Relaxed structures from a DFT study of CH2C(O)O adsorbed on Ir(111) precovered with 9.7 O per nm²

They can include metastable forms and reference structures, such as a clean host or a free molecule. Learned potentials proposed many of the starting structures, and made any amorphous part.

A slab (C2H2Ir96O12), relaxed in rev-vdW-DF2 with the first 64 atoms held:
112
Lattice="10.9144 0 0 -5.4572 9.4522 0 0 0 27.5" pbc="T T F"
Ir 1.364 0.788 6
Ir 4.093 0.788 6
Ir 6.822 0.788 6
Ir 9.55 0.788 6
Ir 0 3.151 6
Ir 2.729 3.151 6
Ir 5.457 3.151 6
Ir 8.186 3.151 6
Ir -1.364 5.514 6
Ir 1.364 5.514 6
Ir 4.093 5.514 6
Ir 6.822 5.514 6
Ir -2.729 7.877 6
Ir 0 7.877 6
Ir 2.729 7.877 6
Ir 5.457 7.877 6
Ir 0 0 8.228
Ir 2.729 0 8.228
Ir 5.457 0 8.228
Ir 8.186 0 8.228
Ir -1.364 2.363 8.228
Ir 1.364 2.363 8.228
Ir 4.093 2.363 8.228
Ir 6.822 2.363 8.228
Ir -2.729 4.726 8.228
Ir 0 4.726 8.228
Ir 2.729 4.726 8.228
Ir 5.457 4.726 8.228
Ir -4.093 7.089 8.228
Ir -1.364 7.089 8.228
Ir 1.364 7.089 8.228
Ir 4.093 7.089 8.228
Ir 0 1.575 10.456
Ir 2.729 1.575 10.456
Ir 5.457 1.575 10.456
Ir 8.186 1.575 10.456
Ir -1.364 3.938 10.456
Ir 1.364 3.938 10.456
Ir 4.093 3.938 10.456
Ir 6.822 3.938 10.456
Ir -2.729 6.301 10.456
Ir 0 6.301 10.456
Ir 2.729 6.301 10.456
Ir 5.457 6.301 10.456
Ir -4.093 8.665 10.456
Ir -1.364 8.665 10.456
Ir 1.364 8.665 10.456
Ir 4.093 8.665 10.456
Ir 1.364 0.788 12.684
Ir 4.093 0.788 12.684
Ir 6.822 0.788 12.684
Ir 9.55 0.788 12.684
Ir 0 3.151 12.684
Ir 2.729 3.151 12.684
Ir 5.457 3.151 12.684
Ir 8.186 3.151 12.684
Ir -1.364 5.514 12.684
Ir 1.364 5.514 12.684
Ir 4.093 5.514 12.684
Ir 6.822 5.514 12.684
Ir -2.729 7.877 12.684
Ir 0 7.877 12.684
Ir 2.729 7.877 12.684
Ir 5.457 7.877 12.684
Ir 0.009 0 14.92
Ir 2.737 0.002 14.926
Ir 5.456 0.001 14.922
Ir -1.362 2.38 14.879
Ir 1.375 2.366 14.924
Ir 4.096 2.366 14.888
Ir 6.82 2.366 14.925
Ir -2.714 4.731 14.91
Ir -0.008 4.73 14.912
Ir 2.729 4.718 14.913
Ir 5.463 4.718 14.917
Ir -4.078 7.078 14.883
Ir -1.362 7.072 14.91
Ir 1.351 7.077 14.879
Ir 4.097 7.076 14.927
Ir 2.729 9.45 14.92
Ir 0.062 1.56 17.15
Ir 2.74 1.575 17.098
Ir 5.455 1.572 17.101
Ir 8.132 1.558 17.148
Ir 1.435 3.905 17.138
Ir 4.095 3.923 17.147
Ir 6.757 3.895 17.139
Ir 2.768 6.242 17.145
Ir 5.428 6.232 17.141
Ir -4.059 8.716 17.144
Ir -1.353 8.733 17.134
Ir 1.35 8.713 17.145
Ir 4.096 8.665 17.145
Ir -1.36 3.912 17.271
Ir -2.734 6.302 17.277
Ir 0.022 6.307 17.276
O 9.558 0.797 18.402
O 2.726 7.859 18.393
O 5.476 7.858 18.383
O 0.132 3.08 18.455
O 8.066 3.078 18.457
O 1.484 5.442 18.471
O 6.719 5.438 18.469
O -1.356 5.505 18.527
O -2.715 8.011 18.457
O 0.005 8.014 18.46
O 2.966 1.69 19.168
O 5.231 1.691 19.17
C 4.098 2.337 19.262
C 4.098 3.791 19.332
H 3.178 4.235 19.722
H 5.018 4.236 19.722

A slab (C2H2Ir96O12), relaxed in rev-vdW-DF2 with the first 64 atoms held:
112
Lattice="10.9144 0 0 -5.4572 9.4522 0 0 0 27.5" pbc="T T F"
Ir 1.364 0.788 6
Ir 4.093 0.788 6
Ir 6.822 0.788 6
Ir 9.55 0.788 6
Ir 0 3.151 6
Ir 2.729 3.151 6
Ir 5.457 3.151 6
Ir 8.186 3.151 6
Ir -1.364 5.514 6
Ir 1.364 5.514 6
Ir 4.093 5.514 6
Ir 6.822 5.514 6
Ir -2.729 7.877 6
Ir 0 7.877 6
Ir 2.729 7.877 6
Ir 5.457 7.877 6
Ir 0 0 8.228
Ir 2.729 0 8.228
Ir 5.457 0 8.228
Ir 8.186 0 8.228
Ir -1.364 2.363 8.228
Ir 1.364 2.363 8.228
Ir 4.093 2.363 8.228
Ir 6.822 2.363 8.228
Ir -2.729 4.726 8.228
Ir 0 4.726 8.228
Ir 2.729 4.726 8.228
Ir 5.457 4.726 8.228
Ir -4.093 7.089 8.228
Ir -1.364 7.089 8.228
Ir 1.364 7.089 8.228
Ir 4.093 7.089 8.228
Ir 0 1.575 10.456
Ir 2.729 1.575 10.456
Ir 5.457 1.575 10.456
Ir 8.186 1.575 10.456
Ir -1.364 3.938 10.456
Ir 1.364 3.938 10.456
Ir 4.093 3.938 10.456
Ir 6.822 3.938 10.456
Ir -2.729 6.301 10.456
Ir 0 6.301 10.456
Ir 2.729 6.301 10.456
Ir 5.457 6.301 10.456
Ir -4.093 8.665 10.456
Ir -1.364 8.665 10.456
Ir 1.364 8.665 10.456
Ir 4.093 8.665 10.456
Ir 1.364 0.788 12.684
Ir 4.093 0.788 12.684
Ir 6.822 0.788 12.684
Ir 9.55 0.788 12.684
Ir 0 3.151 12.684
Ir 2.729 3.151 12.684
Ir 5.457 3.151 12.684
Ir 8.186 3.151 12.684
Ir -1.364 5.514 12.684
Ir 1.364 5.514 12.684
Ir 4.093 5.514 12.684
Ir 6.822 5.514 12.684
Ir -2.729 7.877 12.684
Ir 0 7.877 12.684
Ir 2.729 7.877 12.684
Ir 5.457 7.877 12.684
Ir -1.356 2.366 14.925
Ir 1.364 2.363 14.914
Ir 4.088 2.367 14.934
Ir 6.832 2.368 14.921
Ir -2.724 4.724 14.932
Ir 0.003 4.733 14.909
Ir 2.736 4.726 14.92
Ir 5.458 4.727 14.851
Ir -1.377 7.081 14.907
Ir 1.385 7.08 14.905
Ir 4.113 7.098 14.912
Ir 6.804 7.097 14.917
Ir -2.715 9.448 14.884
Ir 0.002 9.449 14.934
Ir 2.715 9.448 14.887
Ir 5.457 9.437 14.905
Ir 0.019 1.626 17.124
Ir -1.318 3.953 17.125
Ir 0.004 6.249 17.081
Ir 2.709 6.237 17.142
Ir -2.701 6.252 17.146
Ir 2.681 1.634 17.153
Ir 5.469 1.606 17.165
Ir 8.242 1.633 17.152
Ir 4.04 3.947 17.171
Ir 6.87 3.947 17.167
Ir 1.331 3.959 17.164
Ir 5.46 6.333 17.202
Ir -4.15 8.649 17.185
Ir -1.379 8.612 17.215
Ir 1.385 8.612 17.212
Ir 4.158 8.65 17.186
O 4.063 0.831 18.395
O 6.868 0.829 18.403
O 9.591 0.857 18.438
O 5.458 3.184 18.422
O -2.769 7.822 18.439
O 2.777 7.813 18.433
O 1.342 0.85 18.453
O 4.048 5.488 18.468
O 6.876 5.488 18.456
O 0.006 7.687 18.478
O -1.302 3.962 19.14
C 1.183 3.959 19.282
H 1.674 3.046 19.655
H 1.751 4.814 19.68
C -0.203 4.004 19.898
O -0.312 4.065 21.106

A slab (C2H2Ir96O12), relaxed in rev-vdW-DF2 with the first 64 atoms held:
112
Lattice="10.9144 0 0 -5.4572 9.4522 0 0 0 27.5" pbc="T T F"
Ir 1.364 0.788 6
Ir 4.093 0.788 6
Ir 6.822 0.788 6
Ir 9.55 0.788 6
Ir 0 3.151 6
Ir 2.729 3.151 6
Ir 5.457 3.151 6
Ir 8.186 3.151 6
Ir -1.364 5.514 6
Ir 1.364 5.514 6
Ir 4.093 5.514 6
Ir 6.822 5.514 6
Ir -2.729 7.877 6
Ir 0 7.877 6
Ir 2.729 7.877 6
Ir 5.457 7.877 6
Ir 0 0 8.228
Ir 2.729 0 8.228
Ir 5.457 0 8.228
Ir 8.186 0 8.228
Ir -1.364 2.363 8.228
Ir 1.364 2.363 8.228
Ir 4.093 2.363 8.228
Ir 6.822 2.363 8.228
Ir -2.729 4.726 8.228
Ir 0 4.726 8.228
Ir 2.729 4.726 8.228
Ir 5.457 4.726 8.228
Ir -4.093 7.089 8.228
Ir -1.364 7.089 8.228
Ir 1.364 7.089 8.228
Ir 4.093 7.089 8.228
Ir 0 1.575 10.456
Ir 2.729 1.575 10.456
Ir 5.457 1.575 10.456
Ir 8.186 1.575 10.456
Ir -1.364 3.938 10.456
Ir 1.364 3.938 10.456
Ir 4.093 3.938 10.456
Ir 6.822 3.938 10.456
Ir -2.729 6.301 10.456
Ir 0 6.301 10.456
Ir 2.729 6.301 10.456
Ir 5.457 6.301 10.456
Ir -4.093 8.665 10.456
Ir -1.364 8.665 10.456
Ir 1.364 8.665 10.456
Ir 4.093 8.665 10.456
Ir 1.364 0.788 12.684
Ir 4.093 0.788 12.684
Ir 6.822 0.788 12.684
Ir 9.55 0.788 12.684
Ir 0 3.151 12.684
Ir 2.729 3.151 12.684
Ir 5.457 3.151 12.684
Ir 8.186 3.151 12.684
Ir -1.364 5.514 12.684
Ir 1.364 5.514 12.684
Ir 4.093 5.514 12.684
Ir 6.822 5.514 12.684
Ir -2.729 7.877 12.684
Ir 0 7.877 12.684
Ir 2.729 7.877 12.684
Ir 5.457 7.877 12.684
Ir 0.005 0 14.905
Ir 8.181 0.002 14.904
Ir -1.362 2.37 14.909
Ir 1.373 2.379 14.91
Ir 4.094 2.366 14.869
Ir 6.819 2.379 14.911
Ir -2.713 4.731 14.909
Ir -0.011 4.732 14.906
Ir 2.718 4.715 14.903
Ir 5.472 4.715 14.904
Ir -4.085 7.082 14.914
Ir -1.361 7.072 14.907
Ir 1.36 7.082 14.911
Ir 4.095 7.081 14.907
Ir -2.712 9.448 14.91
Ir -0.012 9.448 14.909
Ir 0.047 1.532 17.128
Ir 8.149 1.531 17.13
Ir 2.758 1.584 17.083
Ir 5.444 1.579 17.086
Ir 1.423 3.909 17.134
Ir 4.098 3.903 17.134
Ir 6.771 3.901 17.139
Ir 2.787 6.274 17.122
Ir 5.41 6.265 17.115
Ir -4.095 8.713 17.121
Ir -1.353 8.718 17.133
Ir 1.385 8.711 17.127
Ir -1.36 3.897 17.26
Ir -2.743 6.309 17.271
Ir 0.034 6.315 17.262
Ir 4.108 8.658 17.352
O 0.102 3.06 18.447
O -2.747 7.995 18.446
O 0.104 0.05 18.526
O 8.101 0.044 18.524
O 8.097 3.061 18.451
O -1.353 5.502 18.49
O 1.489 5.478 18.456
O 6.712 5.476 18.454
O 4.098 6.971 18.522
O 0.035 7.995 18.451
O 2.968 1.686 19.156
O 5.234 1.688 19.157
C 4.1 2.334 19.25
C 4.099 3.789 19.316
H 3.178 4.235 19.704
H 5.019 4.237 19.705

A slab (C2H2Ir96O12), relaxed in rev-vdW-DF2 with the first 64 atoms held:
112
Lattice="10.9144 0 0 -5.4572 9.4522 0 0 0 27.5" pbc="T T F"
Ir 1.364 0.788 6
Ir 4.093 0.788 6
Ir 6.822 0.788 6
Ir 9.55 0.788 6
Ir 0 3.151 6
Ir 2.729 3.151 6
Ir 5.457 3.151 6
Ir 8.186 3.151 6
Ir -1.364 5.514 6
Ir 1.364 5.514 6
Ir 4.093 5.514 6
Ir 6.822 5.514 6
Ir -2.729 7.877 6
Ir 0 7.877 6
Ir 2.729 7.877 6
Ir 5.457 7.877 6
Ir 0 0 8.228
Ir 2.729 0 8.228
Ir 5.457 0 8.228
Ir 8.186 0 8.228
Ir -1.364 2.363 8.228
Ir 1.364 2.363 8.228
Ir 4.093 2.363 8.228
Ir 6.822 2.363 8.228
Ir -2.729 4.726 8.228
Ir 0 4.726 8.228
Ir 2.729 4.726 8.228
Ir 5.457 4.726 8.228
Ir -4.093 7.089 8.228
Ir -1.364 7.089 8.228
Ir 1.364 7.089 8.228
Ir 4.093 7.089 8.228
Ir 0 1.575 10.456
Ir 2.729 1.575 10.456
Ir 5.457 1.575 10.456
Ir 8.186 1.575 10.456
Ir -1.364 3.938 10.456
Ir 1.364 3.938 10.456
Ir 4.093 3.938 10.456
Ir 6.822 3.938 10.456
Ir -2.729 6.301 10.456
Ir 0 6.301 10.456
Ir 2.729 6.301 10.456
Ir 5.457 6.301 10.456
Ir -4.093 8.665 10.456
Ir -1.364 8.665 10.456
Ir 1.364 8.665 10.456
Ir 4.093 8.665 10.456
Ir 1.364 0.788 12.684
Ir 4.093 0.788 12.684
Ir 6.822 0.788 12.684
Ir 9.55 0.788 12.684
Ir 0 3.151 12.684
Ir 2.729 3.151 12.684
Ir 5.457 3.151 12.684
Ir 8.186 3.151 12.684
Ir -1.364 5.514 12.684
Ir 1.364 5.514 12.684
Ir 4.093 5.514 12.684
Ir 6.822 5.514 12.684
Ir -2.729 7.877 12.684
Ir 0 7.877 12.684
Ir 2.729 7.877 12.684
Ir 5.457 7.877 12.684
Ir 8.2 0.007 14.915
Ir 10.902 0.007 14.921
Ir 1.369 2.347 14.907
Ir 4.098 2.363 14.931
Ir 6.821 2.352 14.918
Ir 9.553 2.355 14.907
Ir -2.72 4.731 14.921
Ir -0.021 4.736 14.894
Ir 2.72 4.729 14.906
Ir 5.478 4.741 14.912
Ir -4.093 7.089 14.936
Ir -1.366 7.101 14.906
Ir 1.367 7.088 14.917
Ir 4.095 7.105 14.886
Ir -2.745 9.43 14.88
Ir 0.018 9.442 14.896
Ir 3.985 3.95 17.126
Ir -1.34 4.018 17.149
Ir 1.364 3.985 17.076
Ir 6.867 4.024 17.147
Ir -2.685 6.322 17.133
Ir -1.378 8.618 17.088
Ir 1.322 8.585 17.147
Ir 5.452 1.518 17.175
Ir 0.034 1.612 17.233
Ir 2.76 1.597 17.151
Ir 8.197 1.593 17.237
Ir 2.652 6.246 17.16
Ir -0.04 6.322 17.163
Ir 5.492 6.259 17.163
Ir -4.037 8.619 17.162
Ir 4.108 8.622 17.264
O 5.427 3.211 18.336
O 4.074 0.678 18.443
O 6.789 0.706 18.433
O 1.451 0.768 18.433
O 4.052 5.479 18.441
O 9.578 0.81 18.477
O 0.081 3.303 18.459
O 8.205 3.282 18.463
O 2.632 7.774 18.46
O 5.566 7.791 18.468
O -2.669 6.338 19.147
C -0.183 6.322 19.278
H 0.301 5.404 19.648
H 0.393 7.173 19.672
C -1.566 6.379 19.9
O -1.67 6.448 21.109

A slab (Ir96O10), relaxed in rev-vdW-DF2 with the first 64 atoms held:
106
Lattice="10.9144 0 0 -5.4572 9.4522 0 0 0 27.5" pbc="T T F"
Ir 1.364 0.788 6
Ir 4.093 0.788 6
Ir 6.822 0.788 6
Ir 9.55 0.788 6
Ir 0 3.151 6
Ir 2.729 3.151 6
Ir 5.457 3.151 6
Ir 8.186 3.151 6
Ir -1.364 5.514 6
Ir 1.364 5.514 6
Ir 4.093 5.514 6
Ir 6.822 5.514 6
Ir -2.729 7.877 6
Ir 0 7.877 6
Ir 2.729 7.877 6
Ir 5.457 7.877 6
Ir 0 0 8.228
Ir 2.729 0 8.228
Ir 5.457 0 8.228
Ir 8.186 0 8.228
Ir -1.364 2.363 8.228
Ir 1.364 2.363 8.228
Ir 4.093 2.363 8.228
Ir 6.822 2.363 8.228
Ir -2.729 4.726 8.228
Ir 0 4.726 8.228
Ir 2.729 4.726 8.228
Ir 5.457 4.726 8.228
Ir -4.093 7.089 8.228
Ir -1.364 7.089 8.228
Ir 1.364 7.089 8.228
Ir 4.093 7.089 8.228
Ir 0 1.575 10.456
Ir 2.729 1.575 10.456
Ir 5.457 1.575 10.456
Ir 8.186 1.575 10.456
Ir -1.364 3.938 10.456
Ir 1.364 3.938 10.456
Ir 4.093 3.938 10.456
Ir 6.822 3.938 10.456
Ir -2.729 6.301 10.456
Ir 0 6.301 10.456
Ir 2.729 6.301 10.456
Ir 5.457 6.301 10.456
Ir -4.093 8.665 10.456
Ir -1.364 8.665 10.456
Ir 1.364 8.665 10.456
Ir 4.093 8.665 10.456
Ir 1.364 0.788 12.684
Ir 4.093 0.788 12.684
Ir 6.822 0.788 12.684
Ir 9.55 0.788 12.684
Ir 0 3.151 12.684
Ir 2.729 3.151 12.684
Ir 5.457 3.151 12.684
Ir 8.186 3.151 12.684
Ir -1.364 5.514 12.684
Ir 1.364 5.514 12.684
Ir 4.093 5.514 12.684
Ir 6.822 5.514 12.684
Ir -2.729 7.877 12.684
Ir 0 7.877 12.684
Ir 2.729 7.877 12.684
Ir 5.457 7.877 12.684
Ir 4.094 2.363 14.847
Ir 0.009 0.002 14.928
Ir 8.185 0 14.927
Ir -1.364 2.382 14.887
Ir 1.354 2.372 14.903
Ir 6.836 2.372 14.904
Ir -2.713 4.736 14.927
Ir -0.013 4.733 14.925
Ir 2.716 4.73 14.902
Ir 5.475 4.731 14.906
Ir -4.08 7.082 14.89
Ir -1.365 7.071 14.928
Ir 1.348 7.079 14.887
Ir 4.096 7.081 14.93
Ir -2.724 9.435 14.907
Ir -0.001 9.435 14.904
Ir 2.782 1.606 17.051
Ir 5.411 1.602 17.053
Ir 4.093 3.877 17.051
Ir 5.42 6.215 17.148
Ir -4.037 8.74 17.148
Ir 1.328 8.738 17.149
Ir 4.095 8.666 17.14
Ir 0.087 1.572 17.153
Ir 8.105 1.569 17.15
Ir 1.458 3.885 17.174
Ir 6.729 3.878 17.176
Ir 2.774 6.226 17.152
Ir -1.357 8.775 17.176
Ir -1.363 3.914 17.272
Ir -2.741 6.308 17.274
Ir 0.022 6.313 17.272
O 9.556 0.808 18.379
O 2.715 7.862 18.374
O 5.483 7.861 18.364
O 0.124 3.084 18.47
O 8.068 3.081 18.47
O 1.484 5.44 18.472
O 6.711 5.437 18.474
O -1.359 5.511 18.522
O -2.717 8.011 18.473
O 0.001 8.014 18.472
